MnNi7 (Cmmm)

This crystal was built from MnPd7 (Cmmm; itself a constructed crystal) by replacing Pd by Ni.

PBEsol: plane-wave DFT (VASP), gave the structure
PET-OMat-S: machine-learned potential, relaxed for itself
r2SCAN: meta-GGA DFT (VASP), at the PBEsol geometry

Computing times, on virtual CPUs of a shared Intel Xeon server
Method | k-points | One run
PBEsol (VASP) | 7×7×9 | not given
r2SCAN (VASP) | 7×7×9 | not given
PET-OMat-S | n/a | under 1 s on 1 CPU
PBEsol+DMFT (w2dynamics) | 10×8×8 | 9.7 min on 16 CPUs
One run is the wall time to compute the 8-atom cell from scratch, at fixed geometry with those k-points, plus any analysis of its bands, orbitals and charges, which differs between methods. DMFT's k-points and times are for primitive cells, which can have fewer atoms, and one run covers its bands and all the iterations of its loop.

The formation energy's elemental references include antiferromagnetic fcc Mn. The anisotropy is the energy with the spins across an axis, as a mean over such directions, less that with them along it. Here that axis is the orthorhombic axis of 9.87 Å. It is the spin-orbit part alone, with no dipolar or shape energy, for a perfectly ordered crystal at 0 K, from the magnetic force theorem on a finer k-mesh than the one listed (in the first method, 15×15×19). In tests on 17 metals, PBEsol gave the measured sign for 16, but came within a factor of two for only 10. Bulk MnNi7 was computed with parallel spins. At its relaxed geometry under PBEsol, one antiparallel start ends about 25 meV per magnetic atom higher, and no other order was tried.

Method | Formation energy (eV/atom) | Spin moment per atom (μB) | Volume per atom (Å³) | Magnetocrystalline anisotropy (positive for an easy axis), in meV/atom
PBEsol | −0.031 | 0.90 | 10.60 | −0.012
PET-OMat-S | −0.051 | n/a | 11.02 | n/a
r2SCAN | n/a | 1.04 | n/a | n/a

It has no band gap in PBEsol, and the states at the Fermi level are mainly Ni d. Dynamical mean-field theory (PBEsol+DMFT in w2dynamics; U = 6 eV and J = 0.76 eV on Mn d; U = 8.5 eV and J = 0.93 eV on Ni d) describes the paramagnet at 600 K. Such results depend on U and J. The paramagnet is a metal whose carriers scatter off the localised d electrons of Mn, so no mass enhancement is given. It has unscreened d moments of up to 3.4 μB.

At 0 K, PET-OMat-S finds no imaginary vibration in a supercell of 64 atoms.

The crystal is orthorhombic (Cmmm). Its primitive cell in extended XYZ format, in Å:
8
Lattice="2.4639 -4.9371 0 2.4639 4.9371 0 0 0 3.486" pbc="T T T"
Mn 0 0 0
Ni 2.464 0 0
Ni 2.464 -2.481 0
Ni 2.464 2.481 0
Ni 1.244 1.249 1.743
Ni 3.684 -1.249 1.743
Ni 1.244 -1.249 1.743
Ni 3.684 1.249 1.743